Relaxed structures: Pm-3m YMg(111) on Fm-3m Ir(111)

1 cell of YMg(111) on 4 of Ir(111), with [1-10] along [10-1]; the film is strained by +0.8% and +0.8% in the plane and +0.0% along its normal. The learned potential PET-MAD placed the film on the substrate, for up to three pairs of terminations. DFT then relaxed up to 6 Å on each side of the interface, with the rest of the substrate held and the rest of the film rigid, and the same atoms of each slab alone.

The interface (24 Ir, 6 Mg and 6 Y atoms), relaxed in r2SCAN+rVV10:
36
Lattice="5.4201 0 0 -2.71 4.694 0 0 0 38.4" pbc="T T F"
Ir 1.359 0.781 6.987
Ir 4.069 0.781 6.987
Ir 0.004 3.128 6.987
Ir 2.714 3.128 6.987
Ir 0.003 1.563 9.151
Ir 2.713 1.563 9.151
Ir -1.352 3.91 9.151
Ir 1.358 3.91 9.151
Ir 0 0 11.353
Ir 2.71 0 11.353
Ir -1.355 2.347 11.353
Ir 1.355 2.347 11.353
Ir 1.349 0.786 13.562
Ir 4.054 0.789 13.565
Ir -0.001 3.13 13.581
Ir 2.705 3.133 13.562
Ir -0.004 1.543 15.778
Ir 2.708 1.566 15.786
Ir -1.381 3.927 15.771
Ir 1.372 3.926 15.778
Ir -1.339 2.377 17.939
Ir 1.309 2.374 17.948
Ir -0.018 4.666 17.939
Ir 5.413 0.006 18.888
Y 2.692 1.575 20.138
Mg -0.017 3.139 20.247
Y 5.41 0.006 21.651
Mg 2.695 1.575 23.174
Y -0.007 3.134 23.805
Mg 5.405 0.009 25.128
Y 2.695 1.574 26.226
Mg -0.012 3.138 27.222
Y 5.405 0.006 28.398
Mg 2.698 1.569 29.655
Y -0.013 3.133 30.391
Mg 5.408 0.006 31.43

The strained slab of Pm-3m YMg(111) alone (6 Mg and 6 Y atoms), relaxed in r2SCAN+rVV10:
12
Lattice="5.4201 0 0 -2.71 4.694 0 0 0 25.6" pbc="T T F"
Y 2.72 1.567 6.964
Mg 0 3.137 7.912
Y 0.003 0.004 8.973
Mg 2.714 1.566 10.142
Y -0.006 3.135 11.176
Mg 5.41 0.006 12.306
Y 2.7 1.571 13.403
Mg -0.007 3.135 14.4
Y 5.41 0.003 15.575
Mg 2.703 1.566 16.833
Y -0.008 3.129 17.568
Mg 5.412 0.002 18.608

The interface (24 Ir, 6 Mg and 6 Y atoms), relaxed in r2SCAN+rVV10:
36
Lattice="5.4201 0 0 -2.71 4.694 0 0 0 38.4" pbc="T T F"
Ir 1.359 0.781 6.965
Ir 4.069 0.781 6.965
Ir 0.004 3.128 6.965
Ir 2.714 3.128 6.965
Ir 0.003 1.563 9.129
Ir 2.713 1.563 9.129
Ir -1.352 3.91 9.129
Ir 1.358 3.91 9.129
Ir 0 0 11.331
Ir 2.71 0 11.331
Ir -1.355 2.347 11.331
Ir 1.355 2.347 11.331
Ir 1.349 0.783 13.539
Ir 4.061 0.784 13.544
Ir 2.707 3.133 13.539
Ir 0 3.129 13.568
Ir 2.707 1.565 15.716
Ir -0.007 1.546 15.774
Ir -1.375 3.922 15.752
Ir 1.367 3.926 15.774
Ir 2.685 0.017 17.917
Ir 1.351 2.349 17.928
Ir 4.037 2.359 17.917
Ir 5.404 0.009 18.451
Mg -0.01 3.133 20.019
Y 2.701 1.568 20.296
Mg 5.407 0.004 21.442
Y -0.008 3.13 23.08
Mg 2.707 1.562 23.903
Y 5.409 0.002 25.055
Mg -0.011 3.131 26.152
Y 2.699 1.562 27.231
Mg 5.411 0.001 28.304
Y -0.006 3.129 29.475
Mg 2.702 1.565 30.508
Y 2.703 4.69 31.45

The strained slab of Pm-3m YMg(111) alone (6 Mg and 6 Y atoms), relaxed in r2SCAN+rVV10:
12
Lattice="5.4201 0 0 -2.71 4.694 0 0 0 25.6" pbc="T T F"
Mg -0.003 3.12 6.998
Y 2.707 1.553 8.036
Mg 2.708 4.683 8.775
Y -0.005 3.121 10.031
Mg 2.71 1.559 11.201
Y 2.708 4.689 12.208
Mg -0.003 3.124 13.305
Y 2.707 1.556 14.384
Mg 2.709 4.688 15.457
Y 0.002 3.122 16.628
Mg 2.71 1.559 17.661
Y 2.711 4.684 18.602
